Relaxed surfaces of PdPt3S4 (P42/m)

Miller indices refer to the conventional cell with roughly a = 6.4 Å, c = 6.6 Å. A slab's termination, or an adsorbate's site, needn't be the most stable one. Unless it was free, the lattice is the bulk crystal's, which may come from another functional.

A (121) slab (8 Pd, 24 Pt and 32 S atoms), relaxed in r2SCAN:
64
Lattice="9.2345 0 0 0.2462 11.2568 0 0 0 24.429" pbc="T T F"
S 5.077 8.155 7.199
S 8.97 2.715 7.375
S 2.622 10.259 7.798
Pt 1.141 0.973 7.888
Pt 3.62 6.637 8.011
S 6.916 5.24 8.115
Pd 6.945 1.947 8.225
Pd 7.143 7.613 8.167
S 7.307 9.975 8.318
Pt 4.941 10.207 8.274
Pt 9.219 4.82 8.372
S 2.285 4.766 8.64
Pt 1.472 8.568 8.865
Pt 3.49 2.853 9.09
S 4.973 1.093 9.171
S 9.076 6.968 9.31
S 0.359 0.641 9.932
S 4.498 6.555 10.048
Pt 5.967 4.786 10.214
S 7.178 2.8 10.336
Pt 8.273 10.277 10.425
Pt 0.209 2.783 10.834
Pd 2.521 5.693 10.853
Pt 4.744 8.679 10.887
S 2.42 9.023 10.851
Pd 2.355 0.073 10.956
S 2.515 2.38 11.069
Pt 5.909 1.079 11.337
S 7.004 8.604 11.404
Pt 8.276 6.652 11.513
S 0.54 4.885 11.79
S 4.592 10.75 12.006
S 5.135 4.39 12.423
S 9.187 10.255 12.639
Pt 1.451 8.488 12.916
S 2.722 6.536 13.025
Pt 3.572 2.804 13.092
S 6.966 1.503 13.36
Pd 7.126 3.81 13.473
Pt 4.983 6.461 13.542
Pt 0.038 1.1 13.595
S 7.307 6.117 13.578
Pd 7.206 9.447 13.576
Pt 1.454 4.863 14.004
S 2.302 1.083 14.093
Pt 3.76 10.354 14.215
S 5.229 8.585 14.381
S 9.122 3.242 14.497
S 0.651 8.173 15.119
Pt 5.991 1.03 15.339
S 4.508 2.79 15.258
Pt 8.255 6.572 15.564
S 7.442 10.374 15.789
S 2.42 5.165 16.111
Pt 0.508 10.32 16.057
Pd 2.536 1.936 16.204
Pt 4.786 4.933 16.155
Pd 2.584 7.527 16.262
S 2.811 9.9 16.314
Pt 6.107 8.503 16.418
Pt 8.34 2.91 16.541
S 7.105 4.881 16.631
S 0.51 1.168 17.054
S 4.65 6.985 17.23

A (120) slab (16 Pd, 48 Pt and 64 S atoms), relaxed in r2SCAN:
128
Lattice="6.6162 0 0 0 28.81 0 0 0 25.804" pbc="T T F"
Pd 0 25.284 7.756
S 1.75 9.041 7.921
S 4.866 9.041 7.921
S 1.7 23.509 7.915
S 4.916 23.509 7.915
S 1.618 2.209 8.206
S 4.998 2.209 8.206
Pt 0 6.318 8.208
S 1.621 16.585 8.215
S 4.995 16.585 8.215
Pt 0 20.615 8.32
Pd 3.308 21.66 8.342
Pd 3.308 7.316 8.358
Pt 3.308 3.703 8.594
Pt 3.308 10.662 8.633
Pt 3.308 18.083 8.629
Pt 3.308 25.058 8.664
Pt 1.762 0.046 8.848
Pt 4.855 0.046 8.848
S 1.548 12.142 8.829
S 5.068 12.142 8.829
Pt 1.782 14.41 8.905
Pt 4.834 14.41 8.905
S 1.554 26.547 8.945
S 5.062 26.547 8.945
S 1.893 5.569 9.059
S 4.723 5.569 9.059
S 1.926 19.953 9.116
S 4.69 19.953 9.116
Pt 0 8.73 9.467
Pt 0 23.062 9.522
Pd 0 2.875 9.754
Pd 0 17.273 9.754
Pt 0 11.526 10.482
Pt 0 25.996 10.664
S 1.807 0.27 11.102
S 4.81 0.27 11.102
S 1.811 14.683 11.128
S 4.805 14.683 11.128
S 1.526 8.135 11.183
S 5.09 8.135 11.183
S 1.533 22.526 11.234
S 5.083 22.526 11.234
Pt 3.308 2.038 11.417
Pt 1.699 5.807 11.364
Pt 4.917 5.807 11.364
Pt 3.308 16.45 11.449
Pt 1.726 20.209 11.428
Pt 4.89 20.209 11.428
S 1.484 3.478 11.518
S 5.132 3.478 11.518
Pt 3.308 9.578 11.493
S 1.485 17.886 11.53
S 5.131 17.886 11.53
Pt 3.308 23.977 11.546
Pd 3.308 12.979 11.567
Pd 3.308 27.382 11.609
S 1.781 11.286 12.025
S 4.835 11.286 12.025
S 1.795 25.689 12.112
S 4.821 25.689 12.112
Pt 0 14.353 12.534
Pt 0 28.756 12.527
Pd 0 8.64 12.879
Pd 0 23.051 12.925
Pt 0 2.935 13.277
Pt 0 17.338 13.27
S 1.795 6.002 13.692
S 4.821 6.002 13.692
S 1.781 20.404 13.779
S 4.835 20.404 13.779
Pd 3.308 4.309 14.195
Pd 3.308 18.712 14.237
Pt 3.308 7.713 14.258
S 1.485 13.805 14.274
S 5.131 13.805 14.274
Pt 3.308 22.113 14.311
S 1.484 28.213 14.286
S 5.132 28.213 14.286
Pt 3.308 0.843 14.387
Pt 1.726 11.482 14.376
Pt 4.89 11.482 14.376
Pt 3.308 15.241 14.355
Pt 1.699 25.884 14.44
Pt 4.917 25.884 14.44
S 1.533 9.165 14.57
S 5.083 9.165 14.57
S 1.526 23.556 14.621
S 5.09 23.556 14.621
S 1.807 2.611 14.702
S 4.81 2.611 14.702
S 1.811 17.008 14.676
S 4.805 17.008 14.676
Pt 0 5.695 15.14
Pt 0 20.165 15.322
Pd 0 0.006 16.05
Pd 0 14.418 16.05
Pt 0 8.629 16.282
Pt 0 22.961 16.337
S 1.926 11.738 16.688
S 4.69 11.738 16.688
S 1.893 26.122 16.745
S 4.723 26.122 16.745
S 1.554 5.144 16.859
S 5.062 5.144 16.859
Pt 1.782 17.281 16.899
Pt 4.834 17.281 16.899
Pt 1.762 2.835 16.956
Pt 4.855 2.835 16.956
S 1.548 19.549 16.975
S 5.068 19.549 16.975
Pt 3.308 6.633 17.14
Pt 3.308 13.608 17.175
Pt 3.308 21.029 17.171
Pt 3.308 27.988 17.21
Pd 3.308 24.375 17.446
Pd 3.308 10.031 17.462
Pt 0 11.076 17.484
S 1.618 0.672 17.598
S 4.998 0.672 17.598
S 1.621 15.106 17.589
S 4.995 15.106 17.589
Pt 0 25.373 17.596
S 1.7 8.182 17.889
S 4.916 8.182 17.889
S 1.75 22.65 17.883
S 4.866 22.65 17.883
Pd 0 6.407 18.048

A (101) slab (6 Pd, 18 Pt and 24 S atoms), relaxed in r2SCAN:
48
Lattice="6.4421 0 0 0 9.2345 0 0 0 27.8723" pbc="T T F"
S 4.523 4.502 7.36
Pt 4.766 6.812 7.441
S 5.039 9.057 7.358
Pt 3.414 1.118 8.412
Pt 6.327 3.582 8.446
S 1.278 7.353 9.111
Pd 0.049 0.105 9.224
S 1.964 2.774 9.19
Pd 3.167 4.755 9.306
S 5.2 1.995 9.47
S 4.426 6.665 9.605
Pt 3.008 8.266 10.436
Pt 6.439 5.967 10.526
S 1.236 0.334 11.233
S 1.962 4.949 11.291
Pt 1.659 2.626 11.507
Pt 4.766 2.357 11.738
S 4.464 0.037 11.973
S 5.168 4.638 12.002
Pt 3.399 5.949 12.831
Pt 6.434 8.287 12.758
S 1.255 2.904 13.786
S 1.964 7.53 13.785
Pd 3.221 0.246 13.936
Pd 0 4.863 13.936
S 4.478 2.197 14.087
S 5.187 6.823 14.086
Pt 3.043 3.778 15.041
Pt 0.009 1.44 15.115
S 1.978 0.456 15.9
S 1.274 5.089 15.87
Pt 1.676 7.37 16.134
Pt 4.783 7.101 16.365
S 5.206 0.158 16.639
S 4.48 4.778 16.581
Pt 0.003 3.759 17.346
Pt 3.434 1.461 17.436
S 2.016 3.062 18.268
S 1.242 7.732 18.403
Pd 6.393 0.388 18.648
Pd 3.275 4.972 18.566
S 4.478 6.953 18.683
S 5.164 2.374 18.761
Pt 0.116 6.145 19.426
Pt 3.028 8.609 19.46
Pt 1.677 2.915 20.432
S 1.403 0.67 20.515
S 1.919 5.225 20.512

A (111) slab (12 Pd, 36 Pt and 48 S atoms), relaxed in r2SCAN:
96
Lattice="9.2345 0 0 0.2462 15.8498 0 0 0 25.5359" pbc="T T F"
Pd 8.684 3.482 7.482
S 7.368 1.598 7.739
S 2.737 9.499 7.809
S 2.672 0.971 8.096
S 7.431 8.921 8.135
S 4.836 13.661 8.105
S 0.174 5.653 8.178
Pt 6.037 3.336 8.406
Pt 7.109 13.327 8.412
S 4.737 5.264 8.523
Pt 2.44 5.356 8.474
Pt 5.986 7.245 8.528
Pt 1.501 11.254 8.457
S 9.41 13.193 8.493
Pt 1.443 15.157 8.482
Pd 4.704 0.046 8.908
Pd 0.242 8.013 8.869
S 5.067 10.734 9.289
S 0.302 2.794 9.538
Pt 3.818 8.817 9.745
Pt 8.279 0.84 9.785
Pt 2.586 2.623 9.771
Pt 7.308 10.539 9.836
S 6.888 15.034 9.849
S 4.855 2.136 9.87
S 2.19 7.137 9.856
S 0.354 10.06 9.914
Pt 3.843 12.607 9.935
Pt 8.358 4.741 10.098
S 2.381 14.365 10.349
S 6.905 6.49 10.415
Pd 4.938 5.387 10.902
Pd 0.401 13.291 10.872
S 2.938 4.286 11.474
S 7.639 12.198 11.48
Pt 1.437 6.071 11.82
Pt 6.151 13.976 11.821
Pt 2.371 0.238 11.862
S 0.026 0.585 11.902
Pt 7.125 8.194 11.933
S 4.794 8.538 11.891
S 3.029 11.562 11.894
Pt 5.912 1.937 11.973
S 7.489 3.658 11.988
Pt 1.45 9.851 11.967
S 4.636 0.017 12.321
S 0.161 7.955 12.357
Pd 0.246 2.758 12.768
Pd 4.987 10.683 12.768
S 5.091 5.499 13.215
S 0.577 13.41 13.179
S 2.238 1.858 13.548
Pt 3.815 3.579 13.563
S 0.467 4.931 13.634
S 6.944 9.804 13.642
Pt 8.523 11.514 13.569
S 5.179 12.828 13.645
Pt 2.848 13.172 13.603
Pt 7.356 5.278 13.674
Pt 3.822 7.39 13.715
Pt 8.537 15.295 13.716
S 6.788 1.23 14.062
S 2.334 9.168 14.056
Pd 4.789 0.129 14.634
Pd 0.338 8.075 14.664
S 3.068 14.876 15.121
S 7.592 7.001 15.187
Pt 1.369 0.775 15.438
Pt 6.13 8.759 15.601
S 0.385 11.306 15.622
S 4.872 3.38 15.666
S 3.085 6.332 15.687
Pt 2.665 10.826 15.7
S 7.783 14.229 15.68
Pt 7.141 2.893 15.765
Pt 1.448 4.676 15.751
Pt 6.155 12.549 15.791
S 0.19 2.722 15.998
S 4.907 10.631 16.246
Pd 5.023 5.47 16.627
Pd 0.497 13.353 16.667
S 4.99 0.252 17.013
S 0.564 8.173 17.043
Pt 3.988 14.121 17.008
Pt 7.287 0.16 17.062
Pt 3.689 2.18 17.13
Pt 8.53 6.209 17.054
Pt 2.864 8.039 17.124
Pt 8.472 10.112 17.079
S 7.055 4.545 17.44
S 5.137 7.705 17.431
S 2.542 12.445 17.401
S 0.565 15.713 17.358
S 7.236 11.867 17.727
S 2.359 3.918 17.797
Pd 1.043 2.034 18.054

A (352) slab (20 Pd, 60 Pt and 80 S atoms), relaxed in r2SCAN with the first 64 atoms held:
160
Lattice="11.2595 0 0 -4.2917 23.2713 0 0 0 25.7518" pbc="T T F"
Pt 2.538 4.975 10.956
S 0.249 14.061 10.998
S 2.223 2.644 11.091
S 2.522 7.299 11.146
S 0.548 18.717 11.054
Pt -3.292 22.541 11.068
Pd -0.101 2.803 11.165
Pd 5.529 2.803 11.165
S 8.834 2.962 11.239
Pt 4.456 8.621 11.165
Pt 2.31 20.256 11.165
S 4.244 21.578 11.184
Pt 10.058 6.336 11.262
S 6.217 10.16 11.276
S 6.517 14.816 11.332
Pt 8.519 0.631 11.374
S 0.451 4.889 12.046
Pt -1.552 19.073 12.004
S 0.75 9.544 12.102
Pt 8.169 13.368 12.116
S -1.867 16.742 12.139
Pt 2.512 11.084 12.213
S 4.445 12.405 12.232
Pd 1.439 16.902 12.213
Pd 7.069 16.902 12.213
S -1.567 21.398 12.194
Pt 0.366 22.72 12.213
S 6.419 0.988 12.324
S 4.745 17.061 12.287
Pt 5.969 20.435 12.31
S 6.719 5.643 12.38
Pt 4.43 14.73 12.422
S 0.952 0.372 13.15
Pt -1.35 9.901 13.052
S 7.621 18.988 13.094
Pt 8.371 4.196 13.164
S 9.595 7.57 13.187
S -1.365 12.225 13.242
Pt 2.714 1.911 13.261
S 4.647 3.233 13.28
Pd 1.641 7.729 13.261
Pd 7.271 7.729 13.261
S 4.947 7.888 13.335
Pt 0.568 13.547 13.261
Pt 6.17 11.262 13.358
S 2.33 15.086 13.372
S 2.629 19.742 13.427
Pt 4.632 5.557 13.47
Pt 10.112 0.728 14.1
S 7.823 9.815 14.142
S 8.122 14.471 14.197
Pt 4.281 18.295 14.211
S 5.505 21.669 14.235
S 10.096 3.053 14.29
Pt 0.77 4.374 14.309
Pt -1.376 16.01 14.309
S 0.558 17.332 14.327
Pd -2.449 21.828 14.309
Pd 3.181 21.828 14.309
Pt 6.372 2.09 14.406
S 2.532 5.914 14.42
S 0.857 21.987 14.383
S 2.831 10.569 14.475
Pt 0.542 19.656 14.518
S 2.975 4.858 7.194
Pd 3.359 7.037 7.899
S 0.978 2.45 8.044
S 4.27 22.99 7.967
S 0.998 7.19 8.054
Pt 4.563 3.591 8.189
S 5.627 7.356 8.193
S -1.082 19.012 8.211
Pt 10.289 1.198 8.271
Pt 0.936 4.803 8.286
Pd 9.85 7.415 8.5
S 4.418 8.937 8.851
Pt 6.467 0.042 8.955
S 6.441 2.362 8.977
S 4.461 13.838 8.978
S 1.828 20.98 8.97
Pd -0.56 21.167 8.988
S -0.878 9.803 9.129
S 8.158 16.589 9.059
Pt 0.468 17.646 9.136
Pd 5.091 21.12 9.087
S -2.929 21.32 9.095
Pt 2.696 1.464 9.245
Pt 8.29 3.71 9.195
S 10.054 5.2 9.175
Pt 6.189 15.338 9.237
Pt -3.127 18.957 9.306
S 0.044 23.223 9.921
S 2.037 11.816 10.019
Pd -0.335 12.027 10.012
Pt 2.38 14.149 9.993
S 2.35 16.466 10.012
S 4.645 4.687 10.122
Pt 6.311 6.303 10.149
Pt 0.795 8.427 10.064
Pd 5.324 11.992 10.128
S 8.566 12.206 10.124
S 8.298 7.561 10.186
Pt 4.232 17.804 10.241
S 5.995 19.299 10.223
Pt -1.4 15.571 10.278
S 10.619 0.709 10.394
Pt 8.345 9.881 10.354
S 8.012 0.649 15.081
Pt -1.147 6.819 15.229
S 5.654 12.539 15.223
Pt 6.023 14.863 15.16
S 8.354 5.321 15.251
Pd -2.316 12.607 15.336
Pd 3.354 12.682 15.344
Pt 4.42 9.098 15.404
S 1 12.798 15.352
Pt 2.288 16.256 15.444
S 6.033 17.165 15.363
Pt -3.254 18.401 15.358
S -1.562 19.964 15.362
S 0.752 8.144 15.476
Pt 0.734 10.47 15.547
S 3.031 1.393 15.55
Pt 6.207 5.646 16.152
S 3.912 14.815 16.175
Pt 0.38 23.155 16.231
Pt 2.632 6.981 16.341
Pt 8.007 9.315 16.306
S 4.254 19.436 16.298
Pt 6.004 20.931 16.276
S 6.011 3.289 16.384
Pd 9.259 3.504 16.392
Pt 0.898 1.306 16.513
Pd 3.641 3.446 16.477
S 1.254 3.64 16.497
S 6.187 7.972 16.476
S -1.406 10.72 16.506
S -3.37 22.255 16.5
S -0.929 15.461 16.65
Pt 8.339 0.146 17.203
Pt 2.118 19.804 17.188
S 4.159 5.589 17.257
Pt 6.076 11.711 17.269
Pt -1.482 21.056 17.298
Pt 0.769 13.844 17.381
S 1.939 17.452 17.418
S 2.099 22.165 17.426
S 10.067 1.628 17.503
S 4.246 10.321 17.46
S 7.989 13.032 17.473
Pd -0.413 17.573 17.526
S -2.76 17.705 17.55
Pd 5.257 17.69 17.475
Pt 8.171 15.381 17.613
Pt 2.404 11.697 17.691
Pt -1.243 12.268 18.089
S 0.069 19.742 18.27
Pt 4.236 14.651 18.386
S 6.133 15.87 18.589
S 2.348 13.546 18.988
